Relaxed structures from a DFT study of the aqueous cleavage of the V-O bond of VO(OH)2-OVO(OH)2 (a cluster model of V2O5) by HF; 3 further explicit waters

They can include metastable forms and fragments. Learned potentials proposed many of the starting structures.

The reactants' complex (1 F, 11 H, 10 O and 2 V atoms, singlet), relaxed in B3LYP-D4 in a continuum of water:
24
pbc="F F F"
O 0.337 0.737 -3.749
V 0.407 0.218 -2.251
O 1.214 -1.383 -2.208
O 1.34 1.403 -1.346
O -1.204 0.071 -1.595
V -2.384 0.058 -0.209
O -1.906 -1.019 0.935
O -2.431 1.737 0.554
O -3.844 -0.341 -0.749
F -0.775 2.686 2.035
O 1.386 1.232 1.338
O 0.526 -1.181 1.768
O 1.735 -2.688 0.129
H 1.56 -1.782 -3.024
H 1.392 1.316 -0.349
H -3.144 2.35 0.309
H 0.679 1.838 1.663
H -0.445 -1.125 1.462
H -1.485 2.297 1.421
H 2.208 1.505 1.776
H 0.914 -0.251 1.641
H 1.019 -1.82 1.112
H 1.56 -2.285 -0.757
H 1.342 -3.574 0.096

The products' complex (1 F, 11 H, 10 O and 2 V atoms, singlet), relaxed in B3LYP-D4 in a continuum of water:
24
pbc="F F F"
O 1.886 1.264 -0.65
V 0.772 2.1 0.4
O 1.485 3.409 0.908
O -0.716 2.559 -0.501
O 0.319 1.04 1.773
V 0.065 -2.066 -1.681
O -0.793 -0.896 -2.452
O 1.533 -1.308 -0.962
O -0.817 -2.673 -0.47
F 0.519 -3.361 -2.834
O -1.89 -0.651 1.147
O 1.716 -1.491 1.681
O -2.337 0.571 -1.02
H -1.791 -0.003 -1.67
H -0.985 3.489 -0.596
H 1.705 0.288 -0.87
H 1.277 -0.627 1.824
H -1.121 -0.139 1.479
H 1.691 -1.496 0.011
H -1.506 -1.466 0.756
H -2.239 0.075 -0.101
H 0.41 1.348 2.692
H -1.796 1.411 -0.897
H 2.612 -1.378 2.033

An intermediate (1 F, 11 H, 10 O and 2 V atoms, singlet), relaxed in B3LYP-D4 in a continuum of water:
24
pbc="F F F"
O -0.949 -2.283 0.685
V -0.088 -2.315 -0.878
O 0.02 -3.799 -1.402
O -0.992 -1.316 -2.045
O 1.521 -1.668 -0.677
V 2.601 -0.31 -0.134
O 2.214 0.11 1.388
O 0.739 2.314 1.975
O 2.37 0.969 -1.102
F 4.311 -0.838 -0.213
O -2.527 -0.072 1.244
O -0.288 1.384 -1.864
O -1.263 2.005 0.405
H 1.258 3.106 1.765
H -1.338 -1.688 -2.875
H -0.46 2.159 1.029
H -0.576 0.458 -2.024
H -1.97 -0.872 1.095
H 1.336 1.546 1.788
H -2.68 -0.039 2.201
H -1.767 1.183 0.754
H -1.263 -3.107 1.098
H -0.883 1.763 -0.529
H 0.675 1.308 -1.68
